Relaxed structures from a DFT study of a neutral Al atom on Si's site in clean Si(001)-2×1

They can include metastable forms and reference structures, such as a clean host or a free molecule. Learned potentials proposed many of the starting structures, and made any amorphous part.

A slab (AlH32Si223, net moment 1 μB), relaxed in r2SCAN+rVV10 with the first 64 atoms held:
256
Lattice="15.3748 0 0 0 15.3748 0 0 0 32.5" pbc="T T F"
H 1.133 1.922 6
H 2.711 1.922 6
H 4.977 1.922 6
H 6.554 1.922 6
H 8.82 1.922 6
H 10.398 1.922 6
H 12.664 1.922 6
H 14.242 1.922 6
H 1.133 5.766 6
H 2.711 5.766 6
H 4.977 5.766 6
H 6.554 5.766 6
H 8.82 5.766 6
H 10.398 5.766 6
H 12.664 5.766 6
H 14.242 5.766 6
H 1.133 9.609 6
H 2.711 9.609 6
H 4.977 9.609 6
H 6.554 9.609 6
H 8.82 9.609 6
H 10.398 9.609 6
H 12.664 9.609 6
H 14.242 9.609 6
H 1.133 13.453 6
H 2.711 13.453 6
H 4.977 13.453 6
H 6.554 13.453 6
H 8.82 13.453 6
H 10.398 13.453 6
H 12.664 13.453 6
H 14.242 13.453 6
Si 0 1.922 6.968
Si 3.844 1.922 6.968
Si 7.687 1.922 6.968
Si 11.531 1.922 6.968
Si 0 5.766 6.968
Si 3.844 5.766 6.968
Si 7.687 5.766 6.968
Si 11.531 5.766 6.968
Si 0 9.609 6.968
Si 3.844 9.609 6.968
Si 7.687 9.609 6.968
Si 11.531 9.609 6.968
Si 0 13.453 6.968
Si 3.844 13.453 6.968
Si 7.687 13.453 6.968
Si 11.531 13.453 6.968
Si 0 0 8.327
Si 3.844 0 8.327
Si 7.687 0 8.327
Si 11.531 0 8.327
Si 0 3.844 8.327
Si 3.844 3.844 8.327
Si 7.687 3.844 8.327
Si 11.531 3.844 8.327
Si 0 7.687 8.327
Si 3.844 7.687 8.327
Si 7.687 7.687 8.327
Si 11.531 7.687 8.327
Si 0 11.531 8.327
Si 3.844 11.531 8.327
Si 7.687 11.531 8.327
Si 11.531 11.531 8.327
Si 5.766 0 9.689
Si 9.609 0 9.682
Si 1.921 3.844 9.681
Si 5.766 3.844 9.689
Si 9.609 3.844 9.682
Si 13.453 3.844 9.688
Si 1.921 7.688 9.681
Si 5.766 7.687 9.689
Si 9.61 7.687 9.682
Si 13.454 7.688 9.688
Si 1.92 11.533 9.679
Si 5.766 11.531 9.689
Si 9.608 11.531 9.681
Si 13.454 11.534 9.686
Si 1.921 15.372 9.679
Si 13.454 15.372 9.686
Si 1.918 1.917 11.031
Si 9.608 1.921 11.037
Si 13.457 1.918 11.044
Si 1.923 5.766 11.037
Si 9.609 5.766 11.038
Si 13.453 5.766 11.05
Si 1.918 9.613 11.032
Si 9.608 9.61 11.037
Si 13.456 9.614 11.044
Si 1.922 13.453 11.038
Si 9.608 13.453 11.038
Si 5.767 1.921 11.051
Si 5.767 5.765 11.052
Si 5.767 9.61 11.051
Si 5.766 13.453 11.052
Si 13.451 13.453 11.052
Si 0.008 1.921 12.402
Si 3.83 1.917 12.393
Si 7.696 1.927 12.407
Si 11.53 1.917 12.392
Si 0.008 5.766 12.402
Si 3.836 5.766 12.402
Si 7.696 5.766 12.406
Si 11.524 5.766 12.402
Si 0.007 9.609 12.402
Si 3.831 9.615 12.393
Si 7.696 9.604 12.407
Si 11.53 9.616 12.393
Si 0.007 13.453 12.404
Si 3.836 13.452 12.405
Si 7.695 13.453 12.406
Si 11.521 13.453 12.405
Si 3.831 3.833 13.749
Si 11.527 3.833 13.749
Si 3.827 7.699 13.75
Si 11.519 7.7 13.748
Si 0.007 0 13.764
Si 3.828 0.001 13.761
Si 7.695 0.002 13.765
Si 11.511 0.002 13.762
Si 0.017 3.843 13.762
Si 7.705 3.846 13.77
Si 0.008 7.688 13.763
Si 7.698 7.684 13.772
Si 0.016 11.531 13.762
Si 3.837 11.53 13.763
Si 7.703 11.528 13.764
Si 11.52 11.53 13.764
Si 1.917 0.002 15.147
Si 5.759 0.004 15.1
Si 13.444 0.002 15.096
Si 1.929 3.848 15.145
Si 5.755 3.849 15.084
Si 9.633 3.85 15.137
Si 13.458 3.847 15.092
Si 1.921 7.686 15.142
Si 5.748 7.683 15.088
Si 9.625 7.682 15.138
Si 13.444 7.686 15.094
Si 1.926 11.53 15.147
Si 5.772 11.525 15.101
Si 13.456 11.531 15.096
Si 9.602 0.006 15.153
Si 9.611 11.525 15.153
Si 5.765 1.931 16.442
Si 13.449 1.926 16.443
Si 5.732 5.763 16.42
Si 13.468 5.765 16.45
Si 5.773 9.6 16.449
Si 13.451 9.608 16.444
Si 5.765 13.452 16.443
Si 13.449 13.454 16.444
Si 1.923 1.926 16.515
Si 9.6 1.932 16.519
Si 1.92 5.769 16.521
Si 9.658 5.765 16.493
Si 1.925 9.606 16.513
Si 9.602 9.599 16.521
Si 1.922 13.454 16.517
Si 9.604 13.453 16.519
Si 3.883 1.929 17.839
Si 11.562 1.928 17.838
Si 15.335 1.927 17.834
Si 3.877 5.771 17.825
Si 11.585 5.766 17.827
Si 15.345 5.771 17.835
Si 3.884 9.605 17.838
Si 11.565 9.606 17.839
Si 15.339 9.603 17.834
Si 3.882 13.453 17.841
Si 7.645 13.451 17.847
Si 11.564 13.452 17.842
Si 15.335 13.453 17.838
Si 7.641 1.914 17.853
Al 7.665 5.773 17.862
Si 7.65 9.616 17.863
Si 3.92 0.005 19.195
Si 11.606 0.006 19.195
Si 15.342 0.005 19.193
Si 11.555 3.846 19.205
Si 15.297 3.85 19.192
Si 3.875 3.855 19.194
Si 3.934 7.687 19.2
Si 11.614 7.684 19.198
Si 15.348 7.688 19.204
Si 3.873 11.527 19.195
Si 7.598 11.539 19.2
Si 11.561 11.53 19.202
Si 15.298 11.524 19.188
Si 7.638 15.369 19.194
Si 7.583 3.785 19.252
Si 7.651 7.743 19.266
Si 1.949 0.005 20.438
Si 9.626 0.008 20.43
Si 1.893 3.848 20.436
Si 1.962 7.692 20.441
Si 1.89 11.528 20.437
Si 9.573 11.526 20.444
Si 9.565 3.837 20.456
Si 9.654 7.72 20.461
Si 5.783 0.003 20.678
Si 13.479 0.006 20.662
Si 5.716 3.835 20.691
Si 13.426 3.856 20.66
Si 5.787 7.719 20.701
Si 13.483 7.687 20.671
Si 5.725 11.524 20.676
Si 13.429 11.517 20.66
Si 1.923 1.927 21.772
Si 9.601 1.9 21.801
Si 1.922 5.768 21.772
Si 9.608 5.776 21.771
Si 1.925 9.612 21.78
Si 9.633 9.629 21.816
Si 1.914 13.454 21.763
Si 9.584 13.469 21.756
Si 13.485 13.446 22.042
Si 5.714 1.924 22.087
Si 13.492 1.934 22.056
Si 5.751 5.776 22.076
Si 13.459 5.766 22.078
Si 5.737 9.621 22.11
Si 13.465 9.606 22.08
Si 5.729 13.447 22.069
Si 11.449 13.458 23.248
Si 3.709 1.804 23.346
Si 11.474 1.896 23.301
Si 0.123 2.042 23.326
Si 7.743 2.071 23.319
Si 0.113 5.661 23.32
Si 7.786 5.695 23.309
Si 3.727 5.876 23.328
Si 11.427 5.879 23.32
Si 0.113 9.722 23.325
Si 7.785 9.725 23.336
Si 0.112 13.345 23.315
Si 7.761 13.331 23.297
Si 3.707 13.553 23.325
Si 3.717 9.513 23.356
Si 11.461 9.479 23.366
Si 0.98 0.002 24.057
Si 8.5 0.015 24.057
Si 2.849 3.847 24.069
Si 10.513 3.88 24.063
Si 0.984 7.691 24.065
Si 8.685 7.707 24.068
Si 2.814 11.532 24.077
Si 10.539 11.472 24.073
Si 10.786 15.358 24.45
Si 0.627 3.854 24.788
Si 8.289 3.876 24.766
Si 3.201 7.683 24.792
Si 10.911 7.67 24.804
Si 0.591 11.539 24.794
Si 8.308 11.541 24.785
Si 3.193 15.361 24.795

A slab (AlH32Si223, net moment 1 μB), relaxed in r2SCAN+rVV10 with the first 64 atoms held:
256
Lattice="15.3748 0 0 0 15.3748 0 0 0 32.5" pbc="T T F"
H 1.133 1.922 6
H 2.711 1.922 6
H 4.977 1.922 6
H 6.554 1.922 6
H 8.82 1.922 6
H 10.398 1.922 6
H 12.664 1.922 6
H 14.242 1.922 6
H 1.133 5.766 6
H 2.711 5.766 6
H 4.977 5.766 6
H 6.554 5.766 6
H 8.82 5.766 6
H 10.398 5.766 6
H 12.664 5.766 6
H 14.242 5.766 6
H 1.133 9.609 6
H 2.711 9.609 6
H 4.977 9.609 6
H 6.554 9.609 6
H 8.82 9.609 6
H 10.398 9.609 6
H 12.664 9.609 6
H 14.242 9.609 6
H 1.133 13.453 6
H 2.711 13.453 6
H 4.977 13.453 6
H 6.554 13.453 6
H 8.82 13.453 6
H 10.398 13.453 6
H 12.664 13.453 6
H 14.242 13.453 6
Si 0 1.922 6.968
Si 3.844 1.922 6.968
Si 7.687 1.922 6.968
Si 11.531 1.922 6.968
Si 0 5.766 6.968
Si 3.844 5.766 6.968
Si 7.687 5.766 6.968
Si 11.531 5.766 6.968
Si 0 9.609 6.968
Si 3.844 9.609 6.968
Si 7.687 9.609 6.968
Si 11.531 9.609 6.968
Si 0 13.453 6.968
Si 3.844 13.453 6.968
Si 7.687 13.453 6.968
Si 11.531 13.453 6.968
Si 0 0 8.327
Si 3.844 0 8.327
Si 7.687 0 8.327
Si 11.531 0 8.327
Si 0 3.844 8.327
Si 3.844 3.844 8.327
Si 7.687 3.844 8.327
Si 11.531 3.844 8.327
Si 0 7.687 8.327
Si 3.844 7.687 8.327
Si 7.687 7.687 8.327
Si 11.531 7.687 8.327
Si 0 11.531 8.327
Si 3.844 11.531 8.327
Si 7.687 11.531 8.327
Si 11.531 11.531 8.327
Si 5.766 0 9.689
Si 9.609 0 9.681
Si 1.921 3.843 9.681
Si 5.766 3.844 9.689
Si 9.61 3.844 9.682
Si 13.454 3.843 9.688
Si 1.921 7.687 9.681
Si 5.765 7.687 9.689
Si 9.609 7.687 9.682
Si 13.453 7.688 9.688
Si 1.921 11.534 9.679
Si 5.766 11.531 9.689
Si 9.609 11.531 9.682
Si 13.455 11.534 9.686
Si 1.92 15.372 9.679
Si 13.454 15.372 9.686
Si 1.919 1.918 11.032
Si 9.608 1.921 11.037
Si 13.457 1.917 11.044
Si 1.922 5.765 11.037
Si 9.608 5.765 11.038
Si 13.452 5.766 11.049
Si 1.918 9.614 11.031
Si 9.608 9.61 11.037
Si 13.457 9.614 11.044
Si 1.922 13.453 11.038
Si 9.608 13.453 11.038
Si 5.767 1.921 11.051
Si 5.767 5.766 11.052
Si 5.767 9.61 11.051
Si 5.766 13.453 11.052
Si 13.452 13.453 11.051
Si 0.008 1.921 12.402
Si 3.831 1.917 12.393
Si 7.696 1.927 12.407
Si 11.53 1.916 12.393
Si 0.007 5.764 12.403
Si 3.835 5.766 12.402
Si 7.695 5.765 12.407
Si 11.524 5.766 12.402
Si 0.008 9.609 12.402
Si 3.829 9.615 12.393
Si 7.696 9.604 12.407
Si 11.53 9.615 12.393
Si 0.007 13.451 12.403
Si 3.837 13.454 12.405
Si 7.695 13.452 12.407
Si 11.521 13.453 12.405
Si 3.826 3.834 13.75
Si 11.52 3.832 13.748
Si 3.83 7.699 13.749
Si 11.527 7.699 13.749
Si 0.016 -0.001 13.762
Si 3.837 0.002 13.764
Si 7.703 0.002 13.764
Si 11.52 0.002 13.764
Si 0.008 3.842 13.763
Si 7.698 3.846 13.772
Si 0.017 7.687 13.762
Si 7.704 7.684 13.77
Si 0.007 11.53 13.764
Si 3.828 11.531 13.762
Si 7.694 11.528 13.765
Si 11.511 11.53 13.762
Si 1.926 0 15.148
Si 5.772 0.007 15.101
Si 13.457 0 15.096
Si 1.92 3.845 15.142
Si 5.748 3.849 15.088
Si 9.625 3.849 15.138
Si 13.445 3.845 15.094
Si 1.928 7.683 15.146
Si 5.754 7.682 15.084
Si 9.632 7.681 15.137
Si 13.457 7.684 15.093
Si 1.917 11.529 15.147
Si 5.759 11.527 15.1
Si 13.444 11.529 15.097
Si 9.612 0.006 15.154
Si 9.602 11.525 15.153
Si 5.772 1.932 16.449
Si 13.452 1.923 16.443
Si 5.731 5.769 16.419
Si 5.765 9.6 16.442
Si 13.449 9.605 16.443
Si 5.765 13.454 16.444
Si 13.449 13.452 16.445
Si 1.924 1.925 16.514
Si 9.603 1.932 16.521
Si 1.919 5.762 16.521
Si 9.658 5.766 16.492
Si 13.468 5.765 16.451
Si 1.922 9.605 16.516
Si 9.6 9.599 16.52
Si 1.921 13.452 16.517
Si 9.604 13.453 16.518
Si 3.884 1.925 17.837
Si 11.566 1.924 17.838
Si 15.338 1.927 17.835
Si 3.876 5.759 17.825
Si 11.584 5.764 17.828
Si 15.344 5.759 17.837
Si 3.882 9.601 17.839
Si 11.562 9.602 17.839
Si 15.334 9.605 17.835
Si 3.882 13.451 17.841
Si 7.646 13.454 17.846
Si 11.564 13.453 17.843
Si 15.334 13.453 17.839
Si 7.65 1.916 17.862
Al 7.665 5.759 17.862
Si 7.642 9.617 17.853
Si 3.872 0.003 19.194
Si 11.561 0.002 19.201
Si 15.296 0.007 19.19
Si 3.934 3.843 19.199
Si 11.614 3.845 19.198
Si 15.347 3.842 19.206
Si 3.875 7.676 19.194
Si 11.554 7.685 19.206
Si 15.296 7.681 19.192
Si 3.92 11.525 19.195
Si 7.639 11.537 19.195
Si 11.607 11.525 19.195
Si 15.341 11.527 19.194
Si 7.598 15.368 19.198
Si 7.652 3.789 19.266
Si 7.583 7.747 19.253
Si 1.89 0.002 20.437
Si 9.573 0.01 20.442
Si 1.961 3.838 20.441
Si 1.892 7.684 20.436
Si 1.948 11.526 20.438
Si 9.627 11.527 20.431
Si 9.655 3.814 20.461
Si 9.566 7.698 20.458
Si 5.725 0.005 20.673
Si 13.427 0.013 20.662
Si 5.787 3.813 20.7
Si 13.482 3.841 20.673
Si 5.716 7.696 20.691
Si 13.425 7.673 20.661
Si 5.784 11.526 20.678
Si 13.478 11.527 20.664
Si 1.926 1.918 21.78
Si 9.63 1.905 21.817
Si 1.922 5.763 21.771
Si 9.609 5.758 21.771
Si 1.923 9.605 21.772
Si 9.6 9.636 21.804
Si 9.584 13.444 21.754
Si 1.916 13.452 21.764
Si 13.481 13.459 22.047
Si 5.738 1.909 22.106
Si 13.462 1.922 22.085
Si 5.752 5.756 22.076
Si 13.458 5.761 22.079
Si 5.715 9.605 22.089
Si 13.489 9.597 22.057
Si 5.73 13.457 22.067
Si 0.114 1.808 23.325
Si 7.781 1.799 23.336
Si 11.427 5.646 23.322
Si 3.728 5.659 23.327
Si 7.788 5.833 23.31
Si 0.113 5.866 23.319
Si 0.122 9.487 23.324
Si 7.744 9.455 23.324
Si 11.474 9.634 23.302
Si 3.708 9.726 23.346
Si 3.71 13.353 23.325
Si 11.444 13.443 23.255
Si 0.112 13.559 23.314
Si 7.762 13.569 23.294
Si 3.72 2.017 23.354
Si 11.455 2.045 23.369
Si 2.822 -0.001 24.081
Si 10.526 0.053 24.078
Si 0.991 3.838 24.063
Si 8.678 3.816 24.068
Si 10.518 7.647 24.064
Si 2.844 7.685 24.07
Si 0.982 11.527 24.056
Si 8.504 11.51 24.056
Si 10.786 11.543 24.46
Si 3.207 3.848 24.79
Si 10.903 3.856 24.805
Si 8.295 7.649 24.768
Si 0.621 7.675 24.787
Si 3.193 11.544 24.794
Si 0.597 15.366 24.789
Si 8.293 15.358 24.79

A slab (AlH32Si223), relaxed in r2SCAN+rVV10 with the first 64 atoms held:
256
Lattice="15.3748 0 0 0 15.3748 0 0 0 32.5" pbc="T T F"
H 1.133 1.922 6
H 2.711 1.922 6
H 4.977 1.922 6
H 6.554 1.922 6
H 8.82 1.922 6
H 10.398 1.922 6
H 12.664 1.922 6
H 14.242 1.922 6
H 1.133 5.766 6
H 2.711 5.766 6
H 4.977 5.766 6
H 6.554 5.766 6
H 8.82 5.766 6
H 10.398 5.766 6
H 12.664 5.766 6
H 14.242 5.766 6
H 1.133 9.609 6
H 2.711 9.609 6
H 4.977 9.609 6
H 6.554 9.609 6
H 8.82 9.609 6
H 10.398 9.609 6
H 12.664 9.609 6
H 14.242 9.609 6
H 1.133 13.453 6
H 2.711 13.453 6
H 4.977 13.453 6
H 6.554 13.453 6
H 8.82 13.453 6
H 10.398 13.453 6
H 12.664 13.453 6
H 14.242 13.453 6
Si 0 1.922 6.968
Si 3.844 1.922 6.968
Si 7.687 1.922 6.968
Si 11.531 1.922 6.968
Si 0 5.766 6.968
Si 3.844 5.766 6.968
Si 7.687 5.766 6.968
Si 11.531 5.766 6.968
Si 0 9.609 6.968
Si 3.844 9.609 6.968
Si 7.687 9.609 6.968
Si 11.531 9.609 6.968
Si 0 13.453 6.968
Si 3.844 13.453 6.968
Si 7.687 13.453 6.968
Si 11.531 13.453 6.968
Si 0 0 8.327
Si 3.844 0 8.327
Si 7.687 0 8.327
Si 11.531 0 8.327
Si 0 3.844 8.327
Si 3.844 3.844 8.327
Si 7.687 3.844 8.327
Si 11.531 3.844 8.327
Si 0 7.687 8.327
Si 3.844 7.687 8.327
Si 7.687 7.687 8.327
Si 11.531 7.687 8.327
Si 0 11.531 8.327
Si 3.844 11.531 8.327
Si 7.687 11.531 8.327
Si 11.531 11.531 8.327
Si 1.922 0.001 9.682
Si 5.765 0.002 9.69
Si 13.453 0 9.69
Si 1.922 3.847 9.683
Si 5.759 3.842 9.682
Si 9.617 3.837 9.673
Si 13.452 3.846 9.69
Si 1.922 7.688 9.683
Si 5.766 7.689 9.693
Si 9.609 7.686 9.686
Si 13.453 7.687 9.691
Si 1.922 11.53 9.682
Si 5.758 11.538 9.68
Si 9.615 11.534 9.675
Si 13.452 11.529 9.691
Si 9.61 15.373 9.683
Si 1.924 1.924 11.039
Si 9.609 1.921 11.04
Si 9.608 5.749 11.029
Si 1.926 5.767 11.043
Si 5.769 5.754 11.044
Si 1.924 9.61 11.042
Si 5.767 9.626 11.042
Si 9.605 9.62 11.033
Si 1.923 13.453 11.039
Si 9.608 13.451 11.041
Si 5.769 1.924 11.054
Si 13.454 1.922 11.052
Si 13.45 5.766 11.056
Si 13.448 9.608 11.057
Si 5.768 13.454 11.053
Si 13.453 13.452 11.052
Si 0.009 1.923 12.405
Si 3.838 1.926 12.406
Si 7.697 1.911 12.411
Si 11.524 1.923 12.406
Si 7.697 5.721 12.373
Si 0.009 5.768 12.406
Si 3.843 5.773 12.407
Si 11.517 5.771 12.407
Si 0.007 9.608 12.406
Si 3.84 9.608 12.406
Si 11.515 9.603 12.409
Si 7.689 9.655 12.373
Si 0.009 13.452 12.405
Si 3.837 13.454 12.406
Si 7.695 13.463 12.411
Si 11.523 13.451 12.406
Si 0.01 0 13.765
Si 3.829 0.003 13.764
Si 7.698 0 13.768
Si 11.516 0 13.764
Si 0.019 3.845 13.765
Si 3.84 3.85 13.766
Si 7.708 3.834 13.753
Si 11.523 3.847 13.765
Si 0.009 7.688 13.77
Si 3.812 7.691 13.78
Al 7.704 7.686 13.777
Si 11.526 7.687 13.784
Si 0.018 11.53 13.766
Si 3.838 11.531 13.765
Si 7.706 11.54 13.755
Si 11.522 11.528 13.766
Si 5.762 0.002 15.1
Si 13.449 0.001 15.098
Si 13.46 3.846 15.098
Si 5.778 3.853 15.097
Si 1.906 7.69 15.149
Si 5.708 7.694 15.133
Si 13.458 7.687 15.097
Si 5.775 11.528 15.098
Si 13.458 11.531 15.098
Si 1.92 0.002 15.151
Si 9.607 0 15.153
Si 1.931 3.847 15.15
Si 9.614 3.85 15.151
Si 9.655 7.685 15.197
Si 1.929 11.532 15.151
Si 9.612 11.523 15.151
Si 5.768 1.929 16.444
Si 13.456 1.923 16.446
Si 13.457 5.766 16.45
Si 13.455 9.609 16.449
Si 5.767 13.451 16.445
Si 13.455 13.453 16.447
Si 1.925 1.924 16.521
Si 9.614 1.926 16.518
Si 1.927 5.768 16.523
Si 5.756 5.77 16.457
Si 9.637 5.764 16.539
Si 1.925 9.611 16.524
Si 5.752 9.611 16.46
Si 9.633 9.609 16.537
Si 9.613 13.448 16.519
Si 1.924 13.454 16.521
Si 3.886 1.924 17.843
Si 7.653 1.926 17.84
Si 11.574 1.923 17.844
Si 15.339 1.923 17.843
Si 7.655 5.77 17.835
Si 15.341 5.765 17.844
Si 7.653 9.609 17.835
Si 15.339 9.613 17.843
Si 3.885 13.455 17.844
Si 7.652 13.453 17.841
Si 11.572 13.453 17.845
Si 15.338 13.456 17.843
Si 3.881 5.756 17.856
Si 11.584 5.751 17.861
Si 3.878 9.625 17.858
Si 11.581 9.623 17.86
Si 3.932 0.002 19.2
Si 7.659 0.002 19.198
Si 11.62 0.001 19.2
Si 15.346 0.002 19.203
Si 3.875 3.839 19.213
Si 7.608 3.849 19.197
Si 11.578 3.835 19.217
Si 15.294 3.844 19.203
Si 3.935 7.689 19.2
Si 7.66 7.689 19.198
Si 11.622 7.688 19.202
Si 15.347 7.689 19.202
Si 3.873 11.541 19.215
Si 7.607 11.529 19.197
Si 11.577 11.54 19.216
Si 15.293 11.534 19.203
Si 1.958 0.002 20.439
Si 9.645 0.002 20.437
Si 1.889 3.84 20.446
Si 9.582 3.844 20.437
Si 1.96 7.69 20.437
Si 9.646 7.688 20.436
Si 1.887 11.539 20.447
Si 9.581 11.532 20.437
Si 5.802 0.002 20.674
Si 13.488 0.002 20.679
Si 5.741 3.845 20.676
Si 13.432 3.839 20.687
Si 5.804 7.69 20.673
Si 13.489 7.689 20.678
Si 5.74 11.534 20.676
Si 13.431 11.538 20.687
Si 1.924 1.92 21.778
Si 9.614 1.923 21.772
Si 1.927 5.767 21.771
Si 9.615 5.767 21.769
Si 1.927 9.612 21.772
Si 9.616 9.61 21.77
Si 1.923 13.459 21.777
Si 9.614 13.455 21.77
Si 5.772 1.923 22.078
Si 13.461 1.919 22.087
Si 5.772 5.768 22.077
Si 13.458 5.767 22.082
Si 5.772 9.61 22.077
Si 13.458 9.611 22.081
Si 5.772 13.455 22.079
Si 13.461 13.459 22.087
Si 3.741 1.818 23.319
Si 11.425 1.819 23.321
Si 0.116 2.025 23.329
Si 7.802 2.031 23.319
Si 0.116 5.664 23.319
Si 7.805 5.662 23.316
Si 3.741 5.873 23.316
Si 11.424 5.873 23.32
Si 3.741 9.506 23.317
Si 11.425 9.503 23.321
Si 0.115 9.716 23.321
Si 7.804 9.717 23.317
Si 0.115 13.355 23.329
Si 7.803 13.351 23.317
Si 3.74 13.56 23.318
Si 11.425 13.558 23.319
Si 1.006 0.002 24.066
Si 8.684 0.003 24.055
Si 2.858 3.846 24.054
Si 10.539 3.846 24.056
Si 1.003 7.69 24.055
Si 8.687 7.689 24.054
Si 2.857 11.533 24.054
Si 10.541 11.531 24.055
Si 3.232 0.002 24.776
Si 10.905 0.001 24.77
Si 0.637 3.847 24.77
Si 8.317 3.847 24.773
Si 3.224 7.689 24.771
Si 10.907 7.688 24.775
Si 0.635 11.532 24.772
Si 8.319 11.534 24.77
